Relaxed structures from a DFT study of these cases:
- tricarbonyl(1,3-cyclohexadiene)ruthenium adsorbed on bare C54-TiSi2(001)
- the reaction Ru(chd)(CO)3 → Ru(CO)3* + chd* (with further changes of bonds; Ru(chd)(CO)3 = tricarbonyl(1,3-cyclohexadiene)ruthenium) on bare C54-TiSi2(001)
- the reaction Ru(chd)(CO)3 → Ru(chd)(CO)2* + CO* (with further changes of bonds; Ru(chd)(CO)3 = tricarbonyl(1,3-cyclohexadiene)ruthenium) on bare C54-TiSi2(001)
- the reaction Ru(chd)(CO)3 → C9H7O3Ru* + H* (by C-H scission; Ru(chd)(CO)3 = tricarbonyl(1,3-cyclohexadiene)ruthenium) on bare C54-TiSi2(001)

They can include metastable forms and reference structures, such as a clean host or a free molecule. Learned potentials proposed many of the starting structures, and made any amorphous part.

A slab (C9H8O3RuSi64Ti32), relaxed in r2SCAN+rVV10 with the first 48 atoms held:
117
Lattice="12.5473 0 0 -1.763 12.492 0 0 0 27.5" pbc="T T F"
Si 4.962 0.254 6
Ti 2.242 0.781 6
Si 12.07 1.307 6
Si 9.447 1.816 6
Ti 6.727 2.342 6
Si 4.008 2.869 6
Si 1.384 3.377 6
Ti 11.212 3.904 6
Si 8.493 4.43 6
Si 5.869 4.939 6
Ti 3.15 5.465 6
Si 0.43 5.992 6
Si 10.354 6.5 6
Ti 7.634 7.027 6
Si 4.915 7.553 6
Si 2.292 8.062 6
Ti -0.428 8.588 6
Si 9.4 9.115 6
Si 6.776 9.623 6
Ti 4.057 10.15 6
Si 1.338 10.676 6
Si -1.286 11.184 6
Ti 8.542 11.711 6
Si 5.822 12.238 6
Ti 0 0 8.127
Si 9.828 0.527 8.127
Si 7.204 1.035 8.127
Ti 4.485 1.562 8.127
Si 1.765 2.088 8.127
Si 11.689 2.596 8.127
Ti 8.97 3.123 8.127
Si 6.25 3.65 8.127
Si 3.627 4.158 8.127
Ti 0.907 4.684 8.127
Si 10.735 5.211 8.127
Si 8.112 5.719 8.127
Ti 5.392 6.246 8.127
Si 2.673 6.773 8.127
Si 0.049 7.281 8.127
Ti 9.877 7.808 8.127
Si 7.158 8.334 8.127
Si 4.534 8.842 8.127
Ti 1.814 9.369 8.127
Si -0.905 9.896 8.127
Si 9.019 10.404 8.127
Ti 6.299 10.93 8.127
Si 3.58 11.457 8.127
Si 0.956 11.965 8.127
Si 3.574 0.483 10.242
Ti 3.584 7.816 10.229
Si 10.78 8.893 10.236
Ti 0.033 10.929 10.237
Si 0.943 0.979 10.283
Ti 10.768 1.546 10.274
Si 8.029 2.1 10.27
Si 5.39 2.633 10.286
Ti 2.679 3.12 10.345
Si -0.002 3.642 10.262
Si 9.889 4.106 10.349
Ti 7.212 4.685 10.346
Si 4.455 5.261 10.35
Si 1.826 5.751 10.252
Ti -0.88 6.268 10.324
Si 8.958 6.778 10.272
Si 6.305 7.247 10.278
Si 0.866 8.381 10.279
Ti 8.077 9.379 10.31
Si 5.372 9.882 10.252
Si 2.759 10.366 10.279
Si 9.843 11.485 10.257
Si 7.211 11.977 10.263
Ti 4.492 12.478 10.293
Si 11.149 7.806 12.327
Si 5.029 11.036 12.349
Si 11.369 0.241 12.36
Si 5.783 1.444 12.364
Si 3.248 1.57 12.365
Ti 0.608 2.342 12.372
Si 10.546 2.903 12.439
Si 2.164 4.672 12.387
Si -0.331 4.785 12.383
Ti 9.509 5.523 12.446
Ti 1.3 7.083 12.375
Si 8.594 7.945 12.389
Ti 5.878 8.577 12.375
Si 3.159 9.053 12.403
Si 0.467 9.712 12.431
Ti 10.286 10.201 12.387
Si 7.599 10.827 12.377
Ti 2.324 11.656 12.397
Si -0.367 12.146 12.436
Ti 8.461 0.842 12.451
Ti 4.864 3.891 12.549
Si 6.685 6.069 12.513
Si 4.043 6.686 12.464
Si 7.564 3.425 12.614
C 9.096 2.602 13.619
C 6.452 4.678 13.828
O 9.04 1.348 14.194
O 5.276 4.39 14.387
Ru 8.382 4.303 14.814
C 9.645 5.693 14.802
O 10.404 6.454 15.281
H 7.929 1.855 16.193
H 10.271 2.729 16.237
H 6.086 3.594 16.354
C 8.142 2.882 16.454
C 9.47 3.408 16.515
C 7.118 3.849 16.552
H 6.813 5.971 16.568
C 7.561 5.194 16.701
H 10.748 4.922 17.324
H 9.078 6.493 17.474
C 9.798 4.444 17.566
C 8.681 5.496 17.669
H 9.942 3.933 18.525
H 8.265 5.521 18.683

A slab (C9H8O3RuSi64Ti32), relaxed in r2SCAN+rVV10 with the first 48 atoms held:
117
Lattice="12.5473 0 0 -1.763 12.492 0 0 0 27.5" pbc="T T F"
Si 4.962 0.254 6
Ti 2.242 0.781 6
Si 12.07 1.307 6
Si 9.447 1.816 6
Ti 6.727 2.342 6
Si 4.008 2.869 6
Si 1.384 3.377 6
Ti 11.212 3.904 6
Si 8.493 4.43 6
Si 5.869 4.939 6
Ti 3.15 5.465 6
Si 0.43 5.992 6
Si 10.354 6.5 6
Ti 7.634 7.027 6
Si 4.915 7.553 6
Si 2.292 8.062 6
Ti -0.428 8.588 6
Si 9.4 9.115 6
Si 6.776 9.623 6
Ti 4.057 10.15 6
Si 1.338 10.676 6
Si -1.286 11.184 6
Ti 8.542 11.711 6
Si 5.822 12.238 6
Ti 0 0 8.127
Si 9.828 0.527 8.127
Si 7.204 1.035 8.127
Ti 4.485 1.562 8.127
Si 1.765 2.088 8.127
Si 11.689 2.596 8.127
Ti 8.97 3.123 8.127
Si 6.25 3.65 8.127
Si 3.627 4.158 8.127
Ti 0.907 4.684 8.127
Si 10.735 5.211 8.127
Si 8.112 5.719 8.127
Ti 5.392 6.246 8.127
Si 2.673 6.773 8.127
Si 0.049 7.281 8.127
Ti 9.877 7.808 8.127
Si 7.158 8.334 8.127
Si 4.534 8.842 8.127
Ti 1.814 9.369 8.127
Si -0.905 9.896 8.127
Si 9.019 10.404 8.127
Ti 6.299 10.93 8.127
Si 3.58 11.457 8.127
Si 0.956 11.965 8.127
Si 9.881 4.191 10.249
Ti 11.647 6.253 10.229
Si 6.295 7.328 10.245
Si 0.889 8.317 10.249
Ti 8.095 9.367 10.236
Si 9.876 11.411 10.243
Si 3.543 0.545 10.275
Si 0.906 1.074 10.284
Ti 10.739 1.556 10.34
Si 8.051 2.078 10.255
Ti 2.715 3.129 10.339
Si -0.03 3.695 10.343
Ti 7.18 4.704 10.317
Si 4.46 5.214 10.291
Si 1.827 5.688 10.276
Si 8.925 6.821 10.276
Ti 3.59 7.818 10.286
Si 10.82 8.806 10.278
Si 5.358 9.924 10.257
Si 2.736 10.405 10.267
Ti 0.011 10.914 10.297
Si 7.242 11.908 10.284
Ti 4.515 12.484 10.282
Si 5.4 2.556 10.373
Si 6.662 6.225 12.341
Si 0.552 9.465 12.344
Si 11.312 0.011 12.361
Ti 8.68 0.785 12.37
Si 10.238 3.113 12.382
Si 7.747 3.229 12.365
Si -0.446 5.105 12.449
Ti 9.361 5.522 12.372
Si 4.109 6.448 12.379
Ti 1.389 7.01 12.374
Si 11.223 7.496 12.402
Si 8.529 8.152 12.429
Ti 5.81 8.646 12.395
Si 3.129 9.218 12.375
Ti 10.394 10.096 12.397
Si 7.711 10.577 12.443
Si 5.14 11.178 12.354
Si -0.462 12.379 12.364
Si 6.074 1.343 12.468
Ti 0.351 2.32 12.547
Ti 5.032 3.985 12.501
Si 2.142 4.468 12.519
Ti 2.217 11.748 12.451
Si 3.071 1.826 12.586
C 4.648 1.002 13.659
C 1.92 3.112 13.884
O 2.806 12.232 14.189
O 0.749 2.787 14.401
H 6.073 4.511 14.359
Ru 3.793 2.602 14.765
H 3.76 5.486 14.994
C 5.391 4.008 15.079
H 6.555 2.228 15.427
C 4.181 4.646 15.533
C 2.914 1.277 15.817
C 5.745 2.836 15.822
O 2.398 0.518 16.502
C 3.485 4.004 16.568
H 2.466 4.331 16.753
C 5.586 2.837 17.324
H 5.73 1.823 17.7
C 4.206 3.372 17.735
H 6.38 3.449 17.773
H 3.591 2.576 18.158
H 4.304 4.13 18.522

A slab (C9H8O3RuSi64Ti32), relaxed in r2SCAN+rVV10 with the first 48 atoms held:
117
Lattice="12.5473 0 0 -1.763 12.492 0 0 0 27.5" pbc="T T F"
Si 4.962 0.254 6
Ti 2.242 0.781 6
Si 12.07 1.307 6
Si 9.447 1.816 6
Ti 6.727 2.342 6
Si 4.008 2.869 6
Si 1.384 3.377 6
Ti 11.212 3.904 6
Si 8.493 4.43 6
Si 5.869 4.939 6
Ti 3.15 5.465 6
Si 0.43 5.992 6
Si 10.354 6.5 6
Ti 7.634 7.027 6
Si 4.915 7.553 6
Si 2.292 8.062 6
Ti -0.428 8.588 6
Si 9.4 9.115 6
Si 6.776 9.623 6
Ti 4.057 10.15 6
Si 1.338 10.676 6
Si -1.286 11.184 6
Ti 8.542 11.711 6
Si 5.822 12.238 6
Ti 0 0 8.127
Si 9.828 0.527 8.127
Si 7.204 1.035 8.127
Ti 4.485 1.562 8.127
Si 1.765 2.088 8.127
Si 11.689 2.596 8.127
Ti 8.97 3.123 8.127
Si 6.25 3.65 8.127
Si 3.627 4.158 8.127
Ti 0.907 4.684 8.127
Si 10.735 5.211 8.127
Si 8.112 5.719 8.127
Ti 5.392 6.246 8.127
Si 2.673 6.773 8.127
Si 0.049 7.281 8.127
Ti 9.877 7.808 8.127
Si 7.158 8.334 8.127
Si 4.534 8.842 8.127
Ti 1.814 9.369 8.127
Si -0.905 9.896 8.127
Si 9.019 10.404 8.127
Ti 6.299 10.93 8.127
Si 3.58 11.457 8.127
Si 0.956 11.965 8.127
Ti 10.739 1.572 10.229
Si 5.39 2.641 10.241
Ti 7.191 4.682 10.237
Si 8.967 6.735 10.246
Si 7.21 12.001 10.243
Ti 6.281 0.018 10.312
Si 3.562 0.517 10.29
Si 0.922 1.005 10.279
Si 8.019 2.135 10.272
Ti 2.686 3.131 10.283
Si -0.016 3.63 10.25
Si 9.915 4.122 10.277
Si 4.457 5.233 10.256
Si 1.83 5.713 10.267
Ti 11.651 6.231 10.302
Si 6.336 7.222 10.283
Ti 3.61 7.802 10.296
Si 0.881 8.348 10.274
Si 10.775 8.886 10.275
Ti 8.064 9.362 10.335
Si 5.374 9.891 10.255
Si 9.841 11.507 10.333
Si 2.728 10.38 10.375
Ti 0.038 10.933 10.36
Si 5.754 1.526 12.323
Si -0.338 4.779 12.345
Si 11.195 0.42 12.438
Ti 8.452 0.834 12.367
Si 3.185 1.752 12.366
Ti 0.477 2.323 12.38
Si 10.308 2.813 12.404
Si 7.639 3.467 12.425
Ti 4.914 3.949 12.392
Si 2.235 4.531 12.382
Ti 9.495 5.42 12.393
Si 6.807 5.896 12.442
Si 4.223 6.467 12.355
Ti 1.333 7.064 12.435
Si 11.171 7.718 12.355
Si 8.637 7.829 12.37
Ti 6.005 8.591 12.361
Si 7.589 10.919 12.369
Si 5.106 11.052 12.368
Si 3.405 9.206 12.463
Ti 10.206 10.155 12.534
Ti 2.33 11.803 12.548
Si -0.53 12.275 12.533
Si 0.416 9.589 12.565
C 1.994 8.806 13.655
C -0.793 11.024 13.979
O 1.978 7.529 14.164
H 3.449 12.178 14.251
O 10.561 10.682 14.392
Ru 0.951 10.303 14.838
C 2.547 11.973 14.886
H 3.745 1.59 14.958
C 3.855 0.74 15.634
C -0.049 8.906 15.552
H 1.693 0.742 15.732
H 3.707 10.237 15.714
C 2.831 10.869 15.805
O -0.655 8.068 16.051
C 2.544 0.454 16.358
H 4.632 1.005 16.36
C 0.682 11.477 16.7
C 1.873 10.681 16.814
H 2.478 1.059 17.272
H -0.151 11.199 17.337
H 1.96 9.858 17.514

A slab (C9H8O3RuSi64Ti32), relaxed in r2SCAN+rVV10 with the first 48 atoms held:
117
Lattice="12.5473 0 0 -1.763 12.492 0 0 0 27.5" pbc="T T F"
Si 4.962 0.254 6
Ti 2.242 0.781 6
Si 12.07 1.307 6
Si 9.447 1.816 6
Ti 6.727 2.342 6
Si 4.008 2.869 6
Si 1.384 3.377 6
Ti 11.212 3.904 6
Si 8.493 4.43 6
Si 5.869 4.939 6
Ti 3.15 5.465 6
Si 0.43 5.992 6
Si 10.354 6.5 6
Ti 7.634 7.027 6
Si 4.915 7.553 6
Si 2.292 8.062 6
Ti -0.428 8.588 6
Si 9.4 9.115 6
Si 6.776 9.623 6
Ti 4.057 10.15 6
Si 1.338 10.676 6
Si -1.286 11.184 6
Ti 8.542 11.711 6
Si 5.822 12.238 6
Ti 0 0 8.127
Si 9.828 0.527 8.127
Si 7.204 1.035 8.127
Ti 4.485 1.562 8.127
Si 1.765 2.088 8.127
Si 11.689 2.596 8.127
Ti 8.97 3.123 8.127
Si 6.25 3.65 8.127
Si 3.627 4.158 8.127
Ti 0.907 4.684 8.127
Si 10.735 5.211 8.127
Si 8.112 5.719 8.127
Ti 5.392 6.246 8.127
Si 2.673 6.773 8.127
Si 0.049 7.281 8.127
Ti 9.877 7.808 8.127
Si 7.158 8.334 8.127
Si 4.534 8.842 8.127
Ti 1.814 9.369 8.127
Si -0.905 9.896 8.127
Si 9.019 10.404 8.127
Ti 6.299 10.93 8.127
Si 3.58 11.457 8.127
Si 0.956 11.965 8.127
Si 1.816 5.762 10.243
Ti 3.594 7.809 10.236
Si 5.393 9.849 10.238
Ti 0.045 10.922 10.229
Si 3.565 0.493 10.252
Si 0.942 0.984 10.346
Ti 10.735 1.56 10.344
Si 8.057 2.141 10.346
Si 5.397 2.601 10.265
Ti 2.714 3.125 10.347
Si 0.002 3.614 10.282
Si 9.906 4.146 10.264
Ti 7.171 4.7 10.275
Si 4.448 5.267 10.284
Ti -0.865 6.262 10.297
Si 8.969 6.758 10.262
Si 6.33 7.257 10.257
Si 0.868 8.374 10.28
Si 10.802 8.859 10.253
Ti 8.097 9.359 10.314
Si 2.763 10.356 10.279
Si 9.869 11.491 10.279
Si 7.215 11.964 10.271
Ti 4.51 12.469 10.321
Si 5.032 10.937 12.333
Ti 8.434 0.737 12.447
Si 5.735 1.454 12.394
Si 3.239 1.576 12.387
Si 7.399 3.336 12.433
Ti 4.791 3.906 12.372
Si 2.147 4.675 12.365
Si -0.384 4.799 12.366
Ti 9.478 5.391 12.443
Si 6.57 6.009 12.36
Si 3.994 6.599 12.44
Ti 1.299 7.08 12.395
Si 11.136 7.707 12.351
Si 8.571 7.899 12.379
Ti 5.89 8.54 12.387
Si 3.16 9.025 12.431
Si 0.47 9.686 12.406
Ti 10.296 10.167 12.379
Si 7.579 10.804 12.387
Ti 2.331 11.654 12.377
Si 11.248 0.192 12.511
Ti 0.506 2.343 12.542
Si -0.41 12.052 12.464
Si 10.38 2.821 12.588
C 8.844 3.641 13.625
C 11.507 1.54 13.89
O 8.898 4.892 14.194
O 0.146 1.826 14.391
C 8.363 0.475 14.73
Ru 9.627 1.95 14.797
O 5.972 12.189 15.351
H 10.735 4.433 15.575
C 10.598 3.479 16.072
H 0.15 3.144 16.345
C 9.276 3.191 16.536
H 8.458 3.897 16.485
H 12.35 0.888 16.6
C 10.224 0.992 16.744
H 8.273 12.417 16.822
C 9.091 1.844 16.925
C 11.765 2.953 16.873
C 11.598 1.455 17.15
H 8.112 1.465 17.19
H 11.804 3.519 17.811
H 11.749 1.229 18.213

A slab (C9H8O3RuSi64Ti32), relaxed in r2SCAN+rVV10 with the first 48 atoms held:
117
Lattice="12.5473 0 0 -1.763 12.492 0 0 0 27.5" pbc="T T F"
Si 4.962 0.254 6
Ti 2.242 0.781 6
Si 12.07 1.307 6
Si 9.447 1.816 6
Ti 6.727 2.342 6
Si 4.008 2.869 6
Si 1.384 3.377 6
Ti 11.212 3.904 6
Si 8.493 4.43 6
Si 5.869 4.939 6
Ti 3.15 5.465 6
Si 0.43 5.992 6
Si 10.354 6.5 6
Ti 7.634 7.027 6
Si 4.915 7.553 6
Si 2.292 8.062 6
Ti -0.428 8.588 6
Si 9.4 9.115 6
Si 6.776 9.623 6
Ti 4.057 10.15 6
Si 1.338 10.676 6
Si -1.286 11.184 6
Ti 8.542 11.711 6
Si 5.822 12.238 6
Ti 0 0 8.127
Si 9.828 0.527 8.127
Si 7.204 1.035 8.127
Ti 4.485 1.562 8.127
Si 1.765 2.088 8.127
Si 11.689 2.596 8.127
Ti 8.97 3.123 8.127
Si 6.25 3.65 8.127
Si 3.627 4.158 8.127
Ti 0.907 4.684 8.127
Si 10.735 5.211 8.127
Si 8.112 5.719 8.127
Ti 5.392 6.246 8.127
Si 2.673 6.773 8.127
Si 0.049 7.281 8.127
Ti 9.877 7.808 8.127
Si 7.158 8.334 8.127
Si 4.534 8.842 8.127
Ti 1.814 9.369 8.127
Si -0.905 9.896 8.127
Si 9.019 10.404 8.127
Ti 6.299 10.93 8.127
Si 3.58 11.457 8.127
Si 0.956 11.965 8.127
Ti 10.754 1.562 10.249
Si 5.426 2.588 10.235
Ti 2.706 3.105 10.249
Si 8.983 6.737 10.239
Si 10.793 8.849 10.236
Ti 0.011 10.924 10.243
Si 3.528 0.547 10.271
Si 0.95 1.006 10.281
Si 8.036 2.127 10.271
Si -0.011 3.591 10.26
Si 9.941 4.127 10.267
Ti 7.189 4.693 10.3
Si 4.478 5.225 10.29
Si 1.839 5.667 10.283
Ti -0.839 6.22 10.328
Si 6.326 7.254 10.311
Si 0.873 8.367 10.283
Ti 8.099 9.38 10.328
Si 2.756 10.401 10.29
Si 9.848 11.494 10.273
Si 7.213 11.993 10.259
Ti 4.526 12.488 10.301
Ti 3.569 7.812 10.351
Si 5.333 9.91 10.358
Si 5.778 1.412 12.304
Ti 1.294 6.992 12.343
Si 11.219 0.299 12.425
Ti 8.532 0.867 12.381
Si 3.191 1.835 12.382
Ti 0.493 2.257 12.429
Si 10.334 2.866 12.398
Ti 4.968 3.838 12.371
Si -0.266 4.713 12.385
Ti 9.522 5.449 12.379
Si 8.671 7.833 12.351
Si 11.16 7.751 12.354
Si 0.472 9.604 12.405
Ti 10.263 10.156 12.359
Si 7.663 10.928 12.397
Si -0.528 12.146 12.388
Si 7.739 3.385 12.47
Si 2.253 4.358 12.471
Si 3.871 6.274 12.463
Ti 6.015 8.538 12.488
Si 5.226 11.19 12.491
Ti 2.182 11.723 12.5
Si 2.979 9.124 12.569
Si 6.959 5.618 12.749
C 3.811 10.643 13.63
C 4.903 7.216 13.655
O 6.254 6.881 13.798
O 2.998 11.598 14.192
Ru 4.219 8.811 14.754
C 5.962 9.33 15.242
H 2 7.046 15.388
H 1.584 9.577 15.519
O 6.945 9.641 15.766
C 2.692 7.715 15.892
C 2.44 9.115 15.998
H 4.262 6.278 16.144
C 3.963 7.295 16.381
H 3.4 10.949 16.517
C 3.464 9.871 16.615
H 5.576 7.663 17.727
C 4.5 7.841 17.682
C 4.196 9.341 17.823
H 5.116 9.909 17.969
H 4.06 7.277 18.513
H 3.579 9.527 18.71

A slab (C9H8O3RuSi64Ti32), relaxed in r2SCAN+rVV10 with the first 48 atoms held:
117
Lattice="12.5473 0 0 -1.763 12.492 0 0 0 27.5" pbc="T T F"
Si 4.962 0.254 6
Ti 2.242 0.781 6
Si 12.07 1.307 6
Si 9.447 1.816 6
Ti 6.727 2.342 6
Si 4.008 2.869 6
Si 1.384 3.377 6
Ti 11.212 3.904 6
Si 8.493 4.43 6
Si 5.869 4.939 6
Ti 3.15 5.465 6
Si 0.43 5.992 6
Si 10.354 6.5 6
Ti 7.634 7.027 6
Si 4.915 7.553 6
Si 2.292 8.062 6
Ti -0.428 8.588 6
Si 9.4 9.115 6
Si 6.776 9.623 6
Ti 4.057 10.15 6
Si 1.338 10.676 6
Si -1.286 11.184 6
Ti 8.542 11.711 6
Si 5.822 12.238 6
Ti 0 0 8.127
Si 9.828 0.527 8.127
Si 7.204 1.035 8.127
Ti 4.485 1.562 8.127
Si 1.765 2.088 8.127
Si 11.689 2.596 8.127
Ti 8.97 3.123 8.127
Si 6.25 3.65 8.127
Si 3.627 4.158 8.127
Ti 0.907 4.684 8.127
Si 10.735 5.211 8.127
Si 8.112 5.719 8.127
Ti 5.392 6.246 8.127
Si 2.673 6.773 8.127
Si 0.049 7.281 8.127
Ti 9.877 7.808 8.127
Si 7.158 8.334 8.127
Si 4.534 8.842 8.127
Ti 1.814 9.369 8.127
Si -0.905 9.896 8.127
Si 9.019 10.404 8.127
Ti 6.299 10.93 8.127
Si 3.58 11.457 8.127
Si 0.956 11.965 8.127
Ti 2.685 3.124 10.244
Si 9.888 4.178 10.247
Ti 7.184 4.67 10.235
Si 4.48 5.167 10.25
Ti -0.876 6.253 10.248
Si 0.909 8.308 10.242
Si 2.737 10.401 10.238
Si 3.555 0.568 10.274
Si 0.917 1.066 10.252
Ti 10.77 1.57 10.324
Si 8.02 2.114 10.277
Si 5.43 2.577 10.271
Si -0.037 3.693 10.271
Si 1.862 5.688 10.265
Si 8.924 6.79 10.283
Si 6.336 7.252 10.325
Ti 3.608 7.78 10.321
Si 10.82 8.824 10.305
Si 5.374 9.881 10.3
Ti 0.044 10.943 10.326
Si 7.236 11.952 10.277
Ti 4.501 12.481 10.265
Ti 8.107 9.382 10.377
Si 9.832 11.468 10.378
Si 10.272 3.033 12.328
Si 0.553 9.431 12.322
Si 1.428 0.015 12.389
Si 5.741 1.292 12.367
Si 3.194 1.868 12.42
Ti 0.488 2.436 12.373
Si 7.688 3.428 12.403
Ti 4.974 3.856 12.413
Si 2.285 4.44 12.388
Si -0.338 4.997 12.39
Ti 9.435 5.478 12.397
Si 6.782 5.924 12.399
Si 4.145 6.271 12.365
Ti 1.462 7.016 12.376
Si 11.218 7.521 12.392
Si 3.093 9.293 12.356
Si 4.996 11.112 12.394
Ti 2.227 11.715 12.354
Si 11.53 0.251 12.477
Ti 8.472 0.767 12.466
Si 8.486 7.968 12.548
Ti 5.751 8.511 12.542
Ti 10.427 10.077 12.549
Si 7.521 10.672 12.585
C 8.34 12.245 13.624
C 7.499 8.793 13.992
O 9.35 0.782 14.141
H -1.006 10.533 14.241
O 6.356 8.315 14.403
Ru 8.426 10.441 14.847
H -0.951 8.128 14.948
C 10.715 10.128 14.881
C 11.152 8.859 15.626
C 6.785 10.928 15.571
H 9.465 7.509 15.722
H 10.547 12.205 15.717
C 10.253 11.165 15.805
O 5.795 11.219 16.076
C 9.952 8.262 16.352
H -0.622 9.139 16.35
C 8.959 9.346 16.701
C 9.392 10.711 16.817
H 10.279 7.743 17.262
H 8.135 9.041 17.34
H 8.95 11.406 17.522

A slab (C9H8O3RuSi64Ti32), relaxed in r2SCAN+rVV10 with the first 48 atoms held:
117
Lattice="12.5473 0 0 -1.763 12.492 0 0 0 27.5" pbc="T T F"
Si 4.962 0.254 6
Ti 2.242 0.781 6
Si 12.07 1.307 6
Si 9.447 1.816 6
Ti 6.727 2.342 6
Si 4.008 2.869 6
Si 1.384 3.377 6
Ti 11.212 3.904 6
Si 8.493 4.43 6
Si 5.869 4.939 6
Ti 3.15 5.465 6
Si 0.43 5.992 6
Si 10.354 6.5 6
Ti 7.634 7.027 6
Si 4.915 7.553 6
Si 2.292 8.062 6
Ti -0.428 8.588 6
Si 9.4 9.115 6
Si 6.776 9.623 6
Ti 4.057 10.15 6
Si 1.338 10.676 6
Si -1.286 11.184 6
Ti 8.542 11.711 6
Si 5.822 12.238 6
Ti 0 0 8.127
Si 9.828 0.527 8.127
Si 7.204 1.035 8.127
Ti 4.485 1.562 8.127
Si 1.765 2.088 8.127
Si 11.689 2.596 8.127
Ti 8.97 3.123 8.127
Si 6.25 3.65 8.127
Si 3.627 4.158 8.127
Ti 0.907 4.684 8.127
Si 10.735 5.211 8.127
Si 8.112 5.719 8.127
Ti 5.392 6.246 8.127
Si 2.673 6.773 8.127
Si 0.049 7.281 8.127
Ti 9.877 7.808 8.127
Si 7.158 8.334 8.127
Si 4.534 8.842 8.127
Ti 1.814 9.369 8.127
Si -0.905 9.896 8.127
Si 9.019 10.404 8.127
Ti 6.299 10.93 8.127
Si 3.58 11.457 8.127
Si 0.956 11.965 8.127
Si 3.582 0.484 10.244
Si 1.815 5.765 10.239
Ti 3.599 7.811 10.239
Ti 0.038 10.916 10.232
Si 9.86 11.456 10.247
Si 0.937 0.991 10.319
Ti 10.766 1.563 10.336
Si 8.071 2.066 10.289
Si 5.391 2.608 10.287
Ti 2.689 3.12 10.341
Si -0.008 3.644 10.303
Si 9.896 4.133 10.325
Ti 7.183 4.707 10.282
Si 4.448 5.258 10.328
Ti -0.882 6.263 10.299
Si 8.928 6.8 10.27
Si 6.314 7.267 10.269
Si 0.861 8.37 10.274
Si 10.796 8.871 10.255
Ti 8.076 9.375 10.271
Si 5.374 9.877 10.26
Si 2.766 10.36 10.272
Si 7.228 11.949 10.29
Ti 4.499 12.482 10.29
Si 11.359 0.15 12.329
Si 7.361 3.25 12.332
Si 2.182 4.673 12.334
Si 5.711 1.372 12.395
Si 3.134 1.53 12.378
Si -0.339 4.858 12.411
Ti 9.45 5.511 12.422
Ti 1.279 7.073 12.388
Si 11.098 7.717 12.36
Si 8.547 8.026 12.4
Ti 5.877 8.562 12.391
Si 3.143 9.043 12.41
Si 0.493 9.674 12.411
Ti 10.312 10.177 12.403
Si 7.608 10.735 12.39
Si 5.05 11.067 12.354
Ti 2.333 11.646 12.387
Si -0.344 12.092 12.44
Ti 8.512 0.771 12.498
Ti 0.598 2.344 12.506
Si 10.563 3.025 12.529
Ti 4.865 3.945 12.549
Si 6.703 5.979 12.495
Si 4.032 6.648 12.463
C 9.34 2.564 13.94
C 6.474 4.517 13.875
O 9.08 1.362 14.325
Ru 8.467 4.309 14.251
O 5.393 4.146 14.481
H 2.363 4.735 14.834
H 1.646 0.847 14.858
H 11.856 1.506 14.919
C 1.407 1.899 14.976
C 0.079 2.259 15.05
H 3.435 2.63 15.254
C -0.305 3.535 15.623
C 9.278 5.384 15.622
C 2.436 2.745 15.679
H 11.186 3.721 15.765
C 2.068 4.226 15.77
C 0.608 4.452 15.988
H 0.283 5.395 16.414
O 9.766 6.042 16.431
H 2.664 4.713 16.545
H 2.497 2.335 16.698

A slab (C9H8O3RuSi64Ti32), relaxed in r2SCAN+rVV10 with the first 48 atoms held:
117
Lattice="12.5473 0 0 -1.763 12.492 0 0 0 27.5" pbc="T T F"
Si 4.962 0.254 6
Ti 2.242 0.781 6
Si 12.07 1.307 6
Si 9.447 1.816 6
Ti 6.727 2.342 6
Si 4.008 2.869 6
Si 1.384 3.377 6
Ti 11.212 3.904 6
Si 8.493 4.43 6
Si 5.869 4.939 6
Ti 3.15 5.465 6
Si 0.43 5.992 6
Si 10.354 6.5 6
Ti 7.634 7.027 6
Si 4.915 7.553 6
Si 2.292 8.062 6
Ti -0.428 8.588 6
Si 9.4 9.115 6
Si 6.776 9.623 6
Ti 4.057 10.15 6
Si 1.338 10.676 6
Si -1.286 11.184 6
Ti 8.542 11.711 6
Si 5.822 12.238 6
Ti 0 0 8.127
Si 9.828 0.527 8.127
Si 7.204 1.035 8.127
Ti 4.485 1.562 8.127
Si 1.765 2.088 8.127
Si 11.689 2.596 8.127
Ti 8.97 3.123 8.127
Si 6.25 3.65 8.127
Si 3.627 4.158 8.127
Ti 0.907 4.684 8.127
Si 10.735 5.211 8.127
Si 8.112 5.719 8.127
Ti 5.392 6.246 8.127
Si 2.673 6.773 8.127
Si 0.049 7.281 8.127
Ti 9.877 7.808 8.127
Si 7.158 8.334 8.127
Si 4.534 8.842 8.127
Ti 1.814 9.369 8.127
Si -0.905 9.896 8.127
Si 9.019 10.404 8.127
Ti 6.299 10.93 8.127
Si 3.58 11.457 8.127
Si 0.956 11.965 8.127
Si 8.09 2.04 10.249
Si 4.488 5.22 10.249
Si 6.294 7.344 10.237
Ti 8.077 9.38 10.227
Si 2.728 10.443 10.242
Ti 0.024 10.924 10.248
Ti 6.279 0.003 10.25
Si 3.527 0.546 10.279
Si 0.956 1.013 10.335
Ti 10.766 1.544 10.323
Si 5.463 2.53 10.267
Ti 2.753 3.115 10.292
Si -0.014 3.648 10.312
Si 9.885 4.183 10.261
Ti 7.174 4.694 10.338
Si 1.818 5.691 10.296
Ti 11.659 6.245 10.326
Si 8.929 6.829 10.314
Ti 3.589 7.813 10.326
Si 0.851 8.34 10.316
Si 10.816 8.811 10.267
Si 5.347 9.947 10.275
Si 9.869 11.417 10.258
Si 7.253 11.924 10.275
Ti 5.098 3.912 12.296
Si 6.642 6.267 12.349
Si 3.031 9.297 12.325
Si 11.333 0.05 12.373
Ti 8.623 0.738 12.387
Si 7.705 3.106 12.369
Si 10.264 3.055 12.36
Si 4.142 6.331 12.396
Si 8.479 8.234 12.448
Ti 5.766 8.656 12.379
Si 0.488 9.655 12.407
Ti 10.363 10.073 12.392
Si 7.667 10.63 12.407
Si 4.988 11.275 12.415
Ti 2.25 11.742 12.397
Si -0.399 12.19 12.429
Si 5.858 1.231 12.475
Si 3.34 1.821 12.512
Ti 0.375 2.303 12.549
Si 2.363 4.471 12.471
Si -0.313 4.937 12.509
Ti 9.271 5.486 12.464
Ti 1.395 7.018 12.481
Si 11.165 7.423 12.593
C 2.207 2.918 13.575
C 10.542 6.199 14.106
O 1.183 2.559 14.323
H 2.356 7.716 14.408
O 9.435 5.718 14.459
Ru -0.174 6.214 14.74
H 2.625 5.346 15.211
C 1.689 7.276 15.167
H 0.289 8.961 15.276
C -0.586 4.607 15.653
C 1.907 5.988 15.711
C 0.589 8.016 15.717
O 11.675 3.673 16.25
C -0.174 7.345 16.699
H 11.429 7.798 16.983
C 1.718 5.745 17.189
H 1.623 4.673 17.368
H 2.638 6.057 17.698
C 0.507 6.507 17.756
H -0.214 5.812 18.191
H 0.822 7.169 18.571
